Relaxed structures from a DFT study of Ni on Si's site in SiC (P63mc)

They can include metastable forms and reference structures, such as a clean host or a free molecule. Learned potentials proposed many of the starting structures, and made any amorphous part.

A periodic cell (C48NiSi47, charge -4), relaxed in r2SCAN:
96
Lattice="0 0 10.0772 9.2335 5.3309 0 0 10.6619 0" pbc="T T T"
Si 4.614 2.674 0.022
Si 0 5.315 0.018
Si 3.084 5.324 0.022
Si 6.169 5.339 0.019
Si 1.531 7.997 0.022
Si 4.622 8.005 0.022
Si 3.064 10.67 0.019
Si 6.152 10.655 0.022
Si 7.704 13.328 0.022
Si 0.001 0.018 0.065
Si 1.526 2.658 0.063
Si 7.711 7.988 0.063
C 1.651 2.73 1.852
C 3.084 5.349 1.902
C 6.153 5.329 1.896
C 1.547 7.977 1.903
C 4.597 7.999 1.902
C 7.584 8.058 1.851
C 3.078 10.66 1.897
C 6.143 10.678 1.903
C 9.232 10.663 1.896
C 4.637 13.324 1.903
C 7.686 13.31 1.902
C 9.232 15.867 1.854
Ni 0.002 1.782 2.502
Si 3.032 1.794 2.51
Si 1.529 4.393 2.511
Si 4.614 4.441 2.511
Si 7.732 4.476 2.511
Si 3.075 7.108 2.514
Si 6.203 7.124 2.51
Si 7.701 9.722 2.51
Si 1.498 9.802 2.51
Si 4.61 9.775 2.513
Si 6.155 12.437 2.514
Si 9.232 12.433 2.512
C 3.077 1.777 4.418
C 1.539 4.441 4.418
C 4.615 4.441 4.418
C -0.001 7.105 4.419
C 3.078 7.108 4.419
C 6.153 7.11 4.418
C 1.536 9.77 4.419
C 4.614 9.774 4.419
C 7.691 9.771 4.418
C 6.156 12.438 4.419
C 7.695 15.101 4.418
C 9.231 7.105 4.532
Si 1.498 2.641 5.029
Si 4.609 2.66 5.034
Si -0.001 5.316 5.03
Si 3.07 5.326 5.034
Si 6.168 5.338 5.03
Si 9.232 5.375 5.029
Si 1.538 8.003 5.034
Si 4.624 7.993 5.034
Si 7.733 7.972 5.029
Si 3.065 10.667 5.031
Si 6.162 10.657 5.033
Si 7.695 13.334 5.033
C 1.554 2.674 6.946
C 4.62 2.667 6.927
C 3.081 5.333 6.927
C 6.155 5.331 6.928
C 1.539 7.988 6.928
C 4.611 7.998 6.928
C 7.677 8.006 6.946
C 0 10.641 6.946
C 3.075 10.661 6.928
C 6.149 10.665 6.928
C 9.232 10.66 6.928
C 7.693 13.321 6.928
Si 1.532 0.892 7.574
Si 0 3.545 7.574
Si 3.083 3.556 7.575
Si 6.159 3.556 7.567
Si 1.54 6.213 7.565
Si 4.62 6.221 7.568
Si 7.703 6.223 7.572
Si 0.001 8.88 7.575
Si 3.073 8.885 7.567
Si 6.153 8.887 7.575
Si 7.693 11.545 7.567
Si 4.612 11.553 7.565
C 3.097 3.564 9.445
C 0.003 8.869 9.445
C 6.143 8.896 9.445
C 0.002 3.558 9.454
C 1.545 6.215 9.459
C 4.623 6.227 9.46
C 7.694 6.219 9.452
C 3.074 8.886 9.459
C 7.693 11.546 9.459
C 1.543 11.55 9.454
C 4.615 11.557 9.459
C 6.165 14.217 9.459

A periodic cell (C48NiSi47, charge -3, atomic moments summing to 0.9 μB), relaxed in r2SCAN:
96
Lattice="0 0 10.0772 9.2335 5.3309 0 0 10.6619 0" pbc="T T T"
Si 0.001 0.009 0.041
Si 1.536 2.664 0.047
Si 4.62 2.675 0.004
Si 0.003 5.317 0.006
Si 3.088 5.328 0.005
Si 6.171 5.339 0.007
Si 1.534 7.995 0.003
Si 4.622 8.005 0.007
Si 7.702 7.992 0.041
Si 3.068 10.671 0.006
Si 6.153 10.657 0.003
Si 7.706 13.327 0.007
C 1.661 2.737 1.849
C 7.597 8.041 1.844
C 9.223 15.882 1.844
C 0.002 5.323 1.889
C 6.158 5.332 1.887
C 3.091 5.352 1.887
C 1.543 7.976 1.887
C 4.598 8.001 1.889
C 3.073 10.667 1.888
C 6.141 10.674 1.887
C 4.641 13.328 1.886
C 7.688 13.308 1.889
Ni 0.011 1.782 2.491
Si 3.058 1.804 2.505
Si 1.552 4.411 2.506
Si 4.622 4.446 2.506
Si 7.726 4.461 2.502
Si 3.078 7.111 2.507
Si 6.189 7.124 2.502
Si 7.687 9.737 2.5
Si 1.504 9.782 2.499
Si 4.607 9.775 2.506
Si 6.158 12.437 2.506
Si 9.23 12.43 2.506
C 3.079 1.78 4.411
C 1.542 4.442 4.412
C 4.618 4.443 4.409
C 0.001 7.104 4.409
C 3.079 7.109 4.408
C 6.156 7.109 4.408
C 1.535 9.775 4.406
C 4.614 9.775 4.409
C 7.694 9.769 4.407
C 6.158 12.438 4.408
C 7.696 15.103 4.408
C 0.002 1.778 4.536
Si 1.509 2.648 5.033
Si 4.613 2.663 5.027
Si 0.002 5.318 5.025
Si 3.074 5.328 5.027
Si 6.168 5.337 5.023
Si 9.231 5.371 5.029
Si 1.539 8.004 5.024
Si 4.624 7.994 5.025
Si 7.729 7.974 5.03
Si 3.069 10.669 5.024
Si 6.162 10.658 5.024
Si 7.697 13.334 5.025
C 1.558 2.676 6.942
C 0.003 5.328 6.92
C 3.085 5.336 6.918
C 6.16 5.333 6.919
C 1.543 7.993 6.916
C 4.615 8 6.917
C 7.682 8.006 6.94
C 0.003 10.646 6.939
C 3.078 10.664 6.92
C 6.155 10.666 6.916
C 4.626 13.33 6.918
C 7.698 13.323 6.917
Si 1.536 0.895 7.566
Si 0.004 3.547 7.567
Si 3.088 3.559 7.563
Si 1.543 6.217 7.553
Si 4.624 6.223 7.555
Si 7.704 6.224 7.564
Si 0.005 8.881 7.561
Si 3.078 8.888 7.554
Si 6.155 8.889 7.561
Si 7.698 11.547 7.554
Si 4.617 11.554 7.553
Si 6.164 14.219 7.555
C 3.1 3.566 9.435
C 1.545 6.215 9.448
C 4.627 6.227 9.449
C 7.699 6.221 9.447
C 0.006 8.869 9.434
C 3.076 8.888 9.449
C 6.146 8.896 9.434
C 7.697 11.546 9.449
C 4.617 11.557 9.448
C 6.168 14.219 9.449
C 1.542 0.891 9.451
C 0.004 3.554 9.451

A periodic cell (C48NiSi47, charge -1, atomic moments summing to 2.2 μB), relaxed in r2SCAN:
96
Lattice="0 0 10.0772 9.2335 5.3309 0 0 10.6619 0" pbc="T T T"
Si 1.543 2.667 0.01
Si 4.619 2.669 0.002
Si -0.001 5.325 0.003
Si 3.082 5.331 0.002
Si 6.162 5.334 0.004
Si 1.537 7.992 0.002
Si 4.615 8 0.002
Si 7.69 8 0.01
Si 0.001 10.655 0.01
Si 3.072 10.664 0.003
Si 6.151 10.662 0.002
Si 7.697 13.324 0.002
C 1.609 2.705 1.861
C 3.085 5.338 1.888
C 6.159 5.332 1.89
C 1.542 7.981 1.888
C 4.602 8 1.888
C 7.618 8.04 1.859
C -0.001 10.575 1.86
C 3.074 10.662 1.888
C 6.144 10.672 1.888
C 9.232 10.658 1.889
C 4.627 13.33 1.887
C 7.69 13.313 1.888
Si 3.071 1.783 2.514
Si 1.541 4.434 2.514
Si 4.619 4.444 2.515
Si 3.077 7.107 2.517
Si 6.158 7.115 2.515
Ni 9.23 7.106 2.514
Si 1.529 9.771 2.514
Si 4.61 9.775 2.515
Si 7.688 9.766 2.515
Si 6.154 12.439 2.517
Si 9.231 12.433 2.515
Si 7.702 15.102 2.515
C 3.078 1.778 4.412
C 1.54 4.442 4.412
C 4.617 4.442 4.413
C -0.001 7.106 4.412
C 3.078 7.107 4.412
C 6.154 7.109 4.414
C 1.538 9.77 4.413
C 4.614 9.774 4.412
C 7.691 9.774 4.413
C 6.154 12.439 4.413
C 7.695 15.102 4.414
C -0.001 1.776 4.499
Si 0.001 0.01 5.037
Si 1.53 2.66 5.038
Si 4.614 2.664 5.034
Si 0 5.326 5.034
Si 3.076 5.329 5.034
Si 6.159 5.333 5.034
Si 1.539 7.996 5.033
Si 4.618 7.996 5.033
Si 7.704 7.992 5.037
Si 3.074 10.664 5.034
Si 6.156 10.662 5.033
Si 7.695 13.328 5.033
C 1.546 2.669 6.936
C 0 5.329 6.925
C 3.081 5.333 6.923
C 6.157 5.331 6.925
C 1.54 7.993 6.922
C 4.614 7.997 6.922
C 7.687 8.001 6.937
C 0.001 10.652 6.936
C 3.077 10.662 6.924
C 6.153 10.664 6.922
C 4.62 13.328 6.923
C 7.694 13.324 6.922
Si 1.538 0.89 7.561
Si 0.001 3.551 7.561
Si 3.083 3.556 7.557
Si 1.541 6.217 7.556
Si 4.62 6.221 7.557
Si 7.698 6.221 7.562
Si 0.001 8.879 7.557
Si 3.077 8.885 7.556
Si 6.152 8.888 7.557
Si 7.695 11.548 7.556
Si 4.616 11.552 7.556
Si 6.159 14.216 7.557
C 3.09 3.56 9.444
C 0.001 8.872 9.443
C 6.146 8.892 9.443
C 1.538 0.889 9.453
C 0.001 3.552 9.454
C 6.161 3.556 9.452
C 1.541 6.214 9.451
C 4.622 6.223 9.451
C 7.699 6.221 9.454
C 3.075 8.886 9.45
C 7.694 11.547 9.451
C 4.614 11.554 9.45

A periodic cell (C48NiSi47, charge +1, atomic moments summing to 0.7 μB), relaxed in r2SCAN:
96
Lattice="0 0 10.0772 9.2335 5.3309 0 0 10.6619 0" pbc="T T T"
C 1.573 2.695 1.832
C 4.612 2.663 1.878
C -0.001 5.342 1.881
C 3.074 5.335 1.879
C 6.146 5.327 1.886
C 1.533 8.008 1.884
C 4.616 8 1.884
C 7.663 8.008 1.88
C 3.083 10.661 1.881
C 6.159 10.655 1.882
C 7.693 13.328 1.885
C 9.221 15.963 1.888
Ni 0.026 1.795 2.516
Si 4.607 4.44 2.52
Si 7.668 4.443 2.539
Si 1.529 4.46 2.516
Si 3.078 7.113 2.525
Si 6.144 7.087 2.537
Si 1.562 9.783 2.539
Si 4.622 9.769 2.521
Si 7.714 9.793 2.536
Si 3.082 12.426 2.517
Si 6.157 12.438 2.525
Si 9.23 12.449 2.521
C 1.53 4.444 4.403
C 4.606 4.439 4.411
C 3.068 7.107 4.412
C 6.136 7.102 4.419
C 9.193 7.082 4.447
C 1.536 9.77 4.419
C 4.611 9.771 4.413
C 7.688 9.775 4.418
C 3.073 12.435 4.403
C 6.148 12.434 4.412
C 9.227 12.439 4.413
C 7.677 15.093 4.42
Si 1.542 2.669 5.01
Si 4.612 2.664 5.035
Si 3.072 5.331 5.035
Si 6.141 5.325 5.045
Si 1.532 7.993 5.042
Si 4.603 7.997 5.042
Si 7.66 8 5.035
Si 3.075 10.661 5.041
Si 6.147 10.661 5.042
Si 9.229 10.665 5.04
Si 7.686 13.318 5.042
Si 9.218 15.964 5.037
C 1.525 2.66 6.908
C 4.613 2.663 6.919
C 3.071 5.333 6.919
C 6.148 5.329 6.926
C 9.227 5.33 6.926
C 1.534 7.998 6.928
C 4.611 7.997 6.928
C 7.69 7.995 6.925
C 3.075 10.663 6.924
C 6.152 10.661 6.928
C 9.231 10.664 6.923
C 7.69 13.326 6.928
Si 3.078 3.556 7.537
Si 7.686 6.216 7.549
Si 9.229 8.89 7.543
Si 1.537 11.548 7.544
Si 6.151 3.552 7.555
Si 1.536 6.222 7.554
Si 4.611 6.22 7.554
Si 3.075 8.887 7.556
Si 6.151 8.886 7.553
Si 4.614 11.55 7.554
Si 7.692 11.552 7.555
Si 9.23 14.215 7.555
C 1.545 0.894 9.441
C 0.005 3.562 9.438
C 3.083 3.561 9.431
C 1.538 6.226 9.449
C 4.616 6.222 9.449
C 7.692 6.221 9.447
C 4.619 11.55 9.449
C 7.697 11.555 9.45
C 6.155 3.557 9.45
C 0 8.891 9.459
C 3.081 8.888 9.451
C 6.16 8.885 9.457
Si 1.542 2.672 10.039
Si 0.003 0.024 10.055
Si 4.615 2.666 10.066
Si 0 5.339 10.069
Si 3.075 5.335 10.067
Si 6.149 5.33 10.073
Si 1.542 8.003 10.073
Si 4.617 7.994 10.074
Si 7.715 7.993 10.052
Si 3.081 10.663 10.069
Si 6.16 10.666 10.071
Si 7.69 13.333 10.075

A periodic cell (C92NiSi91, charge -2, atomic moments summing to 1.6 μB), relaxed in r2SCAN:
184
Lattice="1.5389 7.9964 10.0772 10.7724 7.9964 0 -9.2335 10.6619 0" pbc="T T T"
Si -1.538 2.66 0.026
Si 1.534 2.661 0.028
Si -3.08 5.322 0.004
Si -0.001 5.316 0.008
Si 3.077 5.324 0.005
Si 6.155 5.331 0.007
Si -4.62 7.997 0.005
Si -1.54 7.988 0.007
Si 1.539 7.99 0.007
Si 4.618 7.997 0.005
Si 7.702 7.997 0.008
Si -6.166 10.668 0.009
Si -3.081 10.662 0.005
Si -0.001 10.658 0.003
Si 3.076 10.662 0.004
Si 6.159 10.663 0.004
Si -4.625 13.33 0.008
Si -1.541 13.327 0.005
Si 1.542 13.329 0.003
Si 4.619 13.325 0.006
Si 0.005 15.992 0.005
Si 3.074 15.995 0.006
Si 1.537 18.657 0.026
C 1.615 2.708 1.846
C 9.152 10.705 1.842
C 1.537 18.564 1.842
C -0.001 5.327 1.893
C 3.084 5.342 1.893
C -4.619 8 1.894
C -1.54 7.994 1.894
C 1.537 7.995 1.894
C 4.618 7.998 1.894
C 7.695 7.995 1.893
C -6.16 10.662 1.894
C -3.08 10.657 1.894
C -0.003 10.657 1.892
C 3.072 10.658 1.893
C 6.141 10.658 1.892
C -4.603 13.323 1.895
C -1.538 13.319 1.894
C 1.539 13.323 1.892
C 4.619 13.322 1.894
C 7.687 13.339 1.892
C -3.078 15.991 1.894
C -0.009 15.978 1.893
C 3.086 15.979 1.893
Si -1.542 4.411 2.512
Si 1.54 4.411 2.513
Si -3.082 7.106 2.523
Si -0.001 7.095 2.524
Si 3.08 7.106 2.523
Si 6.164 7.11 2.521
Si -4.629 9.778 2.523
Si -1.542 9.77 2.524
Si 1.536 9.77 2.524
Si 4.616 9.773 2.522
Si 7.718 9.786 2.511
Si -3.079 12.437 2.522
Si 0 12.436 2.521
Si 3.078 12.437 2.52
Si 6.16 12.433 2.519
Si -6.181 12.454 2.513
Si -4.619 15.1 2.52
Si -1.538 15.1 2.52
Si 1.539 15.106 2.517
Si 4.615 15.101 2.52
Si 0.024 17.779 2.511
Si 3.05 17.78 2.511
Ni 10.767 9.768 2.571
C 1.54 4.438 4.418
C -0.003 7.103 4.419
C 3.08 7.107 4.419
C -4.623 9.773 4.419
C -1.543 9.77 4.418
C 1.537 9.772 4.417
C 4.616 9.772 4.418
C 7.696 9.773 4.416
C -6.158 12.439 4.418
C -3.078 12.436 4.418
C 0 12.437 4.415
C 3.077 12.438 4.415
C 6.155 12.436 4.416
C 9.23 12.433 4.416
C -4.615 15.103 4.417
C -1.539 15.101 4.417
C 1.538 15.103 4.415
C 4.615 15.102 4.417
C 7.69 15.103 4.42
C -3.075 17.769 4.418
C 0.002 17.768 4.417
C 3.072 17.768 4.417
C 1.54 20.434 4.578
Si -0.002 5.315 5.035
Si -1.541 7.991 5.042
Si 1.537 7.991 5.042
Si 4.62 7.995 5.042
Si -3.084 10.659 5.04
Si -0.003 10.66 5.042
Si 3.078 10.66 5.042
Si 6.165 10.657 5.039
Si -4.625 13.323 5.038
Si -1.54 13.326 5.04
Si 1.539 13.329 5.041
Si 4.618 13.326 5.04
Si 7.699 13.319 5.04
Si -6.16 15.985 5.038
Si -3.078 15.992 5.04
Si 0.001 15.999 5.039
Si 3.074 15.999 5.039
Si 6.152 15.993 5.042
Si -1.529 18.662 5.037
Si 4.602 18.663 5.036
Si 9.255 10.647 5.05
Si 1.538 18.682 5.051
Si 3.055 21.309 5.05
C 1.538 7.99 6.927
C -3.083 10.659 6.926
C -0.003 10.658 6.926
C 3.077 10.66 6.927
C 6.154 10.661 6.928
C -4.613 13.328 6.931
C -1.539 13.327 6.925
C 1.538 13.324 6.927
C 4.614 13.329 6.926
C 7.69 13.326 6.932
C 10.769 13.321 6.927
C -6.149 15.991 6.927
C -3.075 15.993 6.931
C 0 15.988 6.932
C 3.076 15.989 6.932
C 6.151 15.993 6.932
C 9.23 15.988 6.929
C -4.616 18.658 6.93
C -1.537 18.658 6.933
C 4.613 18.659 6.932
C 1.539 18.639 6.955
C -0.016 21.33 6.955
C 3.095 21.331 6.954
Si -0.001 8.88 7.566
Si 3.076 8.882 7.566
Si -1.544 11.55 7.558
Si 1.537 11.546 7.567
Si 7.692 11.549 7.572
Si 4.618 11.551 7.56
Si -3.077 14.215 7.562
Si 0 14.213 7.563
Si 3.075 14.213 7.564
Si 6.154 14.215 7.563
Si 9.234 14.209 7.563
Si -7.695 16.87 7.559
Si -4.616 16.881 7.563
Si -1.536 16.883 7.562
Si 1.538 16.877 7.572
Si 4.612 16.883 7.562
Si 7.693 16.88 7.562
Si -3.076 19.547 7.562
Si 0.004 19.548 7.566
Si 3.073 19.549 7.565
Si 6.151 19.547 7.561
Si 1.539 22.204 7.565
Si 4.62 22.213 7.571
C 3.076 8.883 9.45
C 1.536 11.547 9.45
C -1.548 11.552 9.435
C 4.621 11.554 9.438
C 10.77 16.877 9.449
C 3.078 24.865 9.437
C -3.078 14.218 9.456
C -0.002 14.21 9.457
C 3.076 14.212 9.458
C 6.155 14.218 9.458
C 9.233 14.213 9.457
C -4.616 16.883 9.458
C -1.538 16.879 9.459
C 1.538 16.873 9.466
C 4.615 16.881 9.458
C 7.695 16.88 9.456
C -3.08 19.547 9.458
C -0.002 19.544 9.464
C 3.077 19.546 9.463
C 6.153 19.545 9.456
C -1.544 22.214 9.465
C 1.539 22.208 9.462
C 4.626 22.213 9.464

A periodic cell (C92NiSi91, atomic moments summing to 1.5 μB), relaxed in r2SCAN:
184
Lattice="1.5389 7.9964 10.0772 10.7724 7.9964 0 -9.2335 10.6619 0" pbc="T T T"
Si 0 5.323 0.001
Si 3.078 5.329 -0.001
Si 6.155 5.331 0.001
Si -4.615 7.995 0
Si -1.539 7.994 0.001
Si 1.537 7.994 0.001
Si 4.614 7.996 0
Si -3.078 10.662 0.001
Si -0.001 10.662 0.001
Si 3.075 10.662 0.001
Si 6.153 10.661 0.001
Si -4.615 13.328 0.003
Si -1.539 13.329 0.001
Si 1.541 13.331 0.001
Si 4.619 13.328 0.002
C 1.518 18.621 1.839
C 1.618 2.681 1.862
C 0.003 5.32 1.891
C 3.082 5.33 1.889
C -4.614 7.993 1.888
C -1.538 7.991 1.889
C 1.537 7.993 1.889
C 4.611 7.995 1.889
C 7.677 7.993 1.885
C 9.167 10.648 1.862
C -6.147 10.663 1.888
C -3.074 10.661 1.89
C -0.001 10.661 1.889
C 3.072 10.663 1.889
C 6.137 10.661 1.889
C -4.597 13.327 1.891
C -1.531 13.33 1.89
C 1.54 13.332 1.89
C 4.615 13.331 1.89
C 7.697 13.314 1.887
C -3.078 15.993 1.889
C -0.001 15.998 1.888
C 3.073 16.005 1.887
Si -1.524 4.425 2.534
Si 1.542 4.43 2.529
Si -3.074 7.103 2.523
Si 0.001 7.101 2.519
Si 3.076 7.105 2.519
Si 6.147 7.105 2.52
Si -4.61 9.773 2.521
Si -1.538 9.77 2.519
Si 1.535 9.771 2.519
Si 4.606 9.77 2.521
Si 7.676 9.76 2.529
Ni 10.782 9.783 2.521
Si -6.137 12.439 2.528
Si -3.068 12.439 2.521
Si 0.003 12.439 2.52
Si 3.076 12.44 2.521
Si 6.154 12.435 2.523
Si -4.613 15.101 2.521
Si -1.541 15.107 2.521
Si 1.537 15.111 2.522
Si 4.619 15.109 2.523
Si -0.017 17.786 2.523
Si 3.084 17.797 2.527
C 1.543 4.446 4.419
C -0.001 7.105 4.413
C 3.078 7.108 4.413
C -4.616 9.774 4.415
C -1.539 9.772 4.413
C 1.538 9.773 4.412
C 4.613 9.773 4.414
C 7.686 9.772 4.418
C -6.148 12.441 4.42
C -3.074 12.439 4.416
C 0.002 12.44 4.414
C 3.077 12.44 4.414
C 6.154 12.438 4.415
C 9.231 12.439 4.42
C -4.615 15.104 4.415
C -1.539 15.105 4.415
C 1.538 15.107 4.415
C 4.615 15.107 4.414
C 7.693 15.104 4.414
C -3.08 17.769 4.414
C -0.004 17.773 4.415
C 3.076 17.777 4.416
C 1.538 20.454 4.49
Si 0.001 5.328 5.039
Si -1.54 7.994 5.037
Si 1.539 7.996 5.034
Si 4.615 7.996 5.038
Si -3.077 10.662 5.038
Si 0 10.662 5.036
Si 3.076 10.662 5.038
Si 6.152 10.661 5.04
Si 9.227 10.66 5.045
Si -4.614 13.328 5.041
Si -1.537 13.328 5.038
Si 1.539 13.329 5.039
Si 4.616 13.329 5.038
Si 7.692 13.327 5.041
Si -6.153 15.993 5.038
Si -3.078 15.993 5.039
Si -0.001 15.996 5.039
Si 3.076 15.998 5.039
Si 6.155 15.994 5.039
Si -1.543 18.659 5.042
Si 1.534 18.668 5.037
Si 4.618 18.663 5.041
Si 3.082 21.327 5.042
C 1.539 7.996 6.921
C -3.079 10.662 6.926
C 0 10.662 6.923
C 3.078 10.664 6.924
C 6.155 10.663 6.927
C -4.614 13.328 6.93
C -1.537 13.328 6.927
C 1.54 13.327 6.927
C 4.617 13.33 6.925
C 7.693 13.328 6.928
C 10.772 13.327 6.926
C -6.152 15.993 6.927
C -3.077 15.993 6.928
C 0 15.993 6.928
C 3.077 15.995 6.928
C 6.155 15.994 6.928
C 9.231 15.992 6.923
C -4.615 18.658 6.925
C -1.54 18.658 6.93
C 1.538 18.658 6.934
C 4.617 18.66 6.929
C -0.007 21.327 6.939
C 3.085 21.328 6.939
Si -0.003 8.883 7.548
Si -7.694 16.88 7.55
Si 3.08 8.886 7.552
Si -1.539 11.55 7.553
Si 1.54 11.55 7.558
Si 4.619 11.552 7.554
Si 7.691 11.553 7.563
Si -3.076 14.215 7.559
Si 0.002 14.215 7.559
Si 3.078 14.216 7.558
Si 6.155 14.217 7.558
Si 9.233 14.216 7.556
Si -4.616 16.883 7.558
Si -1.539 16.881 7.56
Si 1.538 16.882 7.561
Si 4.616 16.883 7.559
Si 7.694 16.881 7.557
Si -3.079 19.548 7.559
Si -0.002 19.549 7.562
Si 3.078 19.55 7.561
Si 6.156 19.548 7.559
Si 1.539 22.212 7.559
Si 4.621 22.215 7.562
C 3.081 8.882 9.443
C -1.543 11.549 9.447
C 4.623 11.552 9.444
C 10.765 16.875 9.436
C 3.079 24.873 9.442
C 1.539 11.544 9.452
C -3.075 14.214 9.454
C 0.001 14.212 9.454
C 3.077 14.213 9.454
C 6.156 14.217 9.453
C 9.233 14.216 9.451
C -4.615 16.881 9.453
C -1.539 16.88 9.454
C 1.538 16.88 9.456
C 4.614 16.882 9.454
C 7.692 16.882 9.452
C -3.077 19.547 9.454
C -0.001 19.547 9.457
C 3.077 19.549 9.456
C 6.154 19.548 9.454
C -1.539 22.214 9.457
C 1.54 22.214 9.455
C 4.621 22.215 9.457
Si 1.536 8.004 10.051
Si 0.004 10.647 10.066
Si 3.082 10.655 10.076
Si -1.537 13.322 10.075
Si 9.229 15.991 10.074
Si -4.616 18.659 10.076
Si 1.539 23.992 10.075
Si 4.617 23.994 10.075

A periodic cell (C92NiSi91, charge +2), relaxed in r2SCAN:
184
Lattice="1.5389 7.9964 10.0772 10.7724 7.9964 0 -9.2335 10.6619 0" pbc="T T T"
C 1.559 2.682 1.88
C -0.001 5.343 1.883
C 3.073 5.326 1.884
C -4.611 7.994 1.886
C -1.539 8.001 1.883
C 1.536 8.002 1.882
C 4.611 7.992 1.885
C 7.683 7.991 1.884
C -6.15 10.656 1.886
C -3.076 10.663 1.883
C 0 10.666 1.879
C 3.082 10.665 1.881
C 6.161 10.663 1.883
C 9.21 10.678 1.871
C -4.625 13.328 1.885
C -1.542 13.332 1.88
C 1.539 13.332 1.881
C 4.618 13.332 1.883
C 7.698 13.322 1.883
C -3.085 15.989 1.887
C 0.001 15.995 1.882
C 3.074 15.996 1.882
C 1.534 18.626 1.877
Si -1.522 4.471 2.537
Si 1.521 4.474 2.54
Si -3.069 7.114 2.524
Si -0.001 7.127 2.518
Si 3.067 7.117 2.522
Si 6.138 7.099 2.521
Si 7.679 9.746 2.537
Si -4.601 9.768 2.523
Si -1.535 9.779 2.516
Si 1.538 9.78 2.513
Si 4.609 9.769 2.521
Ni 10.772 9.77 2.495
Si -6.139 12.411 2.542
Si -3.076 12.433 2.522
Si 0 12.44 2.514
Si 3.078 12.441 2.514
Si 6.156 12.441 2.522
Si -4.623 15.102 2.524
Si -1.55 15.103 2.522
Si 1.538 15.104 2.52
Si 4.627 15.105 2.523
Si -0.036 17.767 2.538
Si 3.107 17.768 2.539
C 1.542 4.455 4.418
C -0.002 7.112 4.412
C 3.078 7.112 4.412
C -4.616 9.774 4.415
C -1.54 9.775 4.409
C 1.537 9.775 4.406
C 4.615 9.774 4.411
C 7.686 9.77 4.415
C -6.145 12.437 4.418
C -3.076 12.439 4.412
C 0 12.44 4.406
C 3.077 12.44 4.407
C 6.154 12.44 4.412
C 9.231 12.45 4.417
C -4.617 15.106 4.414
C -1.541 15.103 4.412
C 1.538 15.104 4.409
C 4.617 15.103 4.413
C 7.693 15.108 4.413
C -3.079 17.769 4.413
C -0.009 17.762 4.417
C 3.085 17.761 4.416
C 1.543 20.435 4.418
Si 0 5.345 5.047
Si -1.542 8.001 5.037
Si 1.538 8.003 5.032
Si 4.617 7.999 5.037
Si -3.075 10.662 5.038
Si -0.001 10.664 5.027
Si 3.074 10.664 5.029
Si 6.143 10.667 5.039
Si 9.204 10.681 5.023
Si -4.603 13.332 5.043
Si -1.535 13.324 5.035
Si 1.538 13.325 5.032
Si 4.612 13.325 5.037
Si 7.683 13.337 5.042
Si -6.145 16.005 5.042
Si -3.076 15.992 5.042
Si -0.002 15.979 5.042
Si 3.079 15.979 5.042
Si 6.154 15.993 5.041
Si 1.539 18.621 5.024
Si -1.548 18.653 5.049
Si 4.625 18.654 5.049
Si 3.111 21.343 5.024
C 1.538 7.998 6.922
C -3.078 10.662 6.928
C 0 10.661 6.919
C 3.076 10.662 6.92
C 6.152 10.663 6.924
C -4.613 13.329 6.926
C -1.538 13.327 6.925
C 1.538 13.328 6.92
C 4.614 13.329 6.926
C 7.691 13.331 6.926
C 10.771 13.331 6.929
C -6.153 15.998 6.928
C -3.076 15.994 6.927
C -0.001 15.991 6.924
C 3.078 15.992 6.925
C 6.153 15.994 6.927
C 9.23 15.993 6.924
C -4.616 18.659 6.924
C -1.539 18.66 6.928
C 1.539 18.666 6.913
C 4.617 18.66 6.927
C 0.004 21.324 6.914
C 3.074 21.324 6.914
Si -0.005 8.884 7.54
Si 3.079 8.885 7.54
Si -1.536 11.549 7.545
Si 1.537 11.554 7.538
Si 4.61 11.551 7.546
Si -7.693 16.887 7.549
Si 7.686 11.557 7.551
Si -3.074 14.218 7.557
Si 0.001 14.214 7.554
Si 3.074 14.215 7.556
Si 6.15 14.218 7.558
Si 9.228 14.219 7.557
Si -4.611 16.884 7.557
Si -1.538 16.881 7.559
Si 1.538 16.874 7.551
Si 4.615 16.881 7.558
Si 7.691 16.881 7.555
Si -3.079 19.548 7.556
Si -0.002 19.547 7.552
Si 3.081 19.548 7.552
Si 6.157 19.548 7.556
Si 1.539 22.217 7.551
Si 4.626 22.218 7.551
C 3.079 8.883 9.443
C 1.537 11.556 9.44
C 1.538 16.887 9.445
C 4.616 16.884 9.45
C 10.765 16.878 9.442
C 6.159 19.548 9.45
C -0.001 19.551 9.445
C 3.079 19.553 9.445
C -1.543 22.212 9.448
C 1.538 22.216 9.445
C 4.619 22.214 9.446
C -1.539 11.551 9.454
C 4.612 11.551 9.455
C -3.074 14.217 9.451
C -0.001 14.217 9.45
C 3.075 14.218 9.451
C 6.15 14.215 9.453
C 9.228 14.215 9.452
C -4.615 16.882 9.452
C -1.539 16.883 9.451
C 7.692 16.881 9.451
C -3.08 19.548 9.45
C 3.076 24.879 9.456
Si 1.535 8.014 10.04
Si 0.013 10.654 10.035
Si 3.06 10.655 10.037
Si -1.535 13.33 10.071
Si 1.538 13.337 10.067
Si 4.61 13.331 10.071
Si 7.686 13.327 10.074
Si -3.073 15.993 10.074
Si 0 15.997 10.071
Si 3.077 15.998 10.07
Si 6.15 15.993 10.073
Si 9.223 15.988 10.068
Si -4.611 18.655 10.069
Si -1.538 18.659 10.072
Si 1.54 18.663 10.069
Si 4.618 18.66 10.071
Si 7.694 18.655 10.07
Si -3.08 21.321 10.071
Si -0.002 21.327 10.069
Si 3.079 21.328 10.071
Si 6.161 21.323 10.072
Si 1.532 23.992 10.07
Si 4.621 23.991 10.07
